Relaxed structures from a DFT study of the reaction C4H7O* → C3H7* + CO* at a full inhibitor layer of butanal (bound by butanal → C4H7O* + H*; 3.8 per nm²) on bare C54-TiSi2(001)

They can include metastable forms and reference structures, such as a clean host or a free molecule. Learned potentials proposed many of the starting structures, and made any amorphous part.

A slab (C24H48O6Si64Ti32), relaxed in r2SCAN+rVV10 with the first 48 atoms held:
174
Lattice="12.5473 0 0 -1.763 12.492 0 0 0 27.5" pbc="T T F"
Si 4.962 0.254 6
Ti 2.242 0.781 6
Si 12.07 1.307 6
Si 9.447 1.816 6
Ti 6.727 2.342 6
Si 4.008 2.869 6
Si 1.384 3.377 6
Ti 11.212 3.904 6
Si 8.493 4.43 6
Si 5.869 4.939 6
Ti 3.15 5.465 6
Si 0.43 5.992 6
Si 10.354 6.5 6
Ti 7.634 7.027 6
Si 4.915 7.553 6
Si 2.292 8.062 6
Ti -0.428 8.588 6
Si 9.4 9.115 6
Si 6.776 9.623 6
Ti 4.057 10.15 6
Si 1.338 10.676 6
Si -1.286 11.184 6
Ti 8.542 11.711 6
Si 5.822 12.238 6
Ti 0 0 8.127
Si 9.828 0.527 8.127
Si 7.204 1.035 8.127
Ti 4.485 1.562 8.127
Si 1.765 2.088 8.127
Si 11.689 2.596 8.127
Ti 8.97 3.123 8.127
Si 6.25 3.65 8.127
Si 3.627 4.158 8.127
Ti 0.907 4.684 8.127
Si 10.735 5.211 8.127
Si 8.112 5.719 8.127
Ti 5.392 6.246 8.127
Si 2.673 6.773 8.127
Si 0.049 7.281 8.127
Ti 9.877 7.808 8.127
Si 7.158 8.334 8.127
Si 4.534 8.842 8.127
Ti 1.815 9.369 8.127
Si -0.905 9.896 8.127
Si 9.019 10.404 8.127
Ti 6.299 10.931 8.127
Si 3.58 11.457 8.127
Si 0.956 11.965 8.127
Ti 2.703 3.138 10.228
Si -0.013 3.684 10.227
Ti 7.166 4.682 10.207
Si 4.455 5.226 10.225
Si 3.586 0.556 10.305
Si 0.905 1.044 10.282
Ti 10.789 1.58 10.286
Si 8.08 2.13 10.29
Si 5.391 2.6 10.296
Si 9.853 4.183 10.251
Si 1.871 5.709 10.307
Ti 11.658 6.262 10.334
Si 8.941 6.753 10.28
Si 6.302 7.244 10.255
Ti 3.602 7.764 10.262
Si 0.91 8.346 10.281
Si 10.78 8.807 10.269
Si 5.392 9.913 10.299
Si 2.716 10.359 10.307
Ti 0.003 10.959 10.293
Si 9.868 11.492 10.275
Si 7.171 11.981 10.336
Ti 4.482 12.49 10.331
Ti 8.072 9.334 10.36
Ti 0.514 2.463 12.349
Si 10.569 3.128 12.299
Si 7.413 3.355 12.347
Si 6.798 5.969 12.285
Si 3.35 9.102 12.315
Si 0.271 9.57 12.345
Si 11.169 0.17 12.362
Si 5.882 1.39 12.394
Si 3.015 1.814 12.363
Si 2.219 4.388 12.355
Si -0.215 4.977 12.442
Si 11.317 7.73 12.431
Ti 5.87 8.543 12.406
Ti 10.267 10.178 12.402
Si 7.693 10.81 12.418
Si -0.283 12.441 12.397
Ti 8.57 0.917 12.535
Ti 4.874 3.98 12.496
Ti 9.372 5.427 12.493
Si 3.934 6.459 12.458
Ti 1.398 7.14 12.476
Si 8.412 7.935 12.49
Si 4.742 11.084 12.455
Ti 2.228 11.669 12.456
H 5.951 5.262 13.426
H 4.914 7.299 13.491
O 9.628 2.399 13.552
H 2.818 6.762 13.605
H 7.351 8.337 13.646
O 1.239 10.152 13.634
H 3.658 11.472 13.631
C 4.456 1.876 13.701
C 8.731 3.586 13.688
H 0.204 5.986 13.664
C 9.945 7.376 13.744
C 2.064 8.885 13.731
C 6.224 11.164 13.717
C -1.692 12.232 13.721
O 8.181 0.02 14.137
O 10.024 6.019 14.139
O 10.702 10.869 14.088
O 4.771 3.175 14.189
H 11.944 2.417 14.284
H 1.203 2.283 14.431
H 2.016 12.481 14.609
H 5.881 9.243 14.701
H 9.447 9.221 14.78
C 4.116 1.002 14.907
C 0.228 2.033 14.902
C 0.083 0.532 15.031
C 9.73 8.194 15.013
C 5.985 10.315 14.96
H 7.628 5.727 15.125
H 3.514 8.15 15.102
C 2.665 8.842 15.117
C 8.547 3.778 15.174
H -0.775 8.677 15.34
H 3.087 9.836 15.332
H 6.133 0.45 15.401
H 3.24 1.447 15.402
H 6.503 4.405 15.418
H 5.014 10.6 15.385
H 8.88 7.743 15.543
H 0.901 0.125 15.641
H 11.699 0.303 15.565
H 8.311 2.789 15.597
H 9.527 4.063 15.584
H 8.04 10.307 15.601
C 7.504 4.778 15.655
C 5.258 0.872 15.907
C 10.959 8.214 15.904
H 1.249 7.513 16.036
C 7.05 10.461 16.038
H 0.258 3.865 16.058
H 11.265 7.186 16.124
H 5.543 1.878 16.227
C 0.165 2.79 16.221
C 1.743 8.462 16.268
H 0.955 9.214 16.36
H 7.032 11.494 16.394
H 11.761 2.601 16.722
H 6.871 8.456 16.849
H 2.786 11.513 16.792
H 0.97 2.474 16.887
H 10.428 10.023 16.963
C 4.868 0.02 17.106
C 7.629 5.023 17.153
C 10.711 8.991 17.188
C 6.814 9.494 17.19
H 8.601 5.461 17.395
H 6.854 5.704 17.512
H 3.287 7.585 17.514
C 2.51 8.351 17.579
H 5.823 9.642 17.627
H 4.038 0.468 17.658
H 7.537 4.089 17.715
H 9.902 8.54 17.769
H -0.947 9.015 17.82
H 3 9.296 17.831
H 3.94 12.392 17.798
H 7.553 9.626 17.982
H 1.85 8.089 18.409
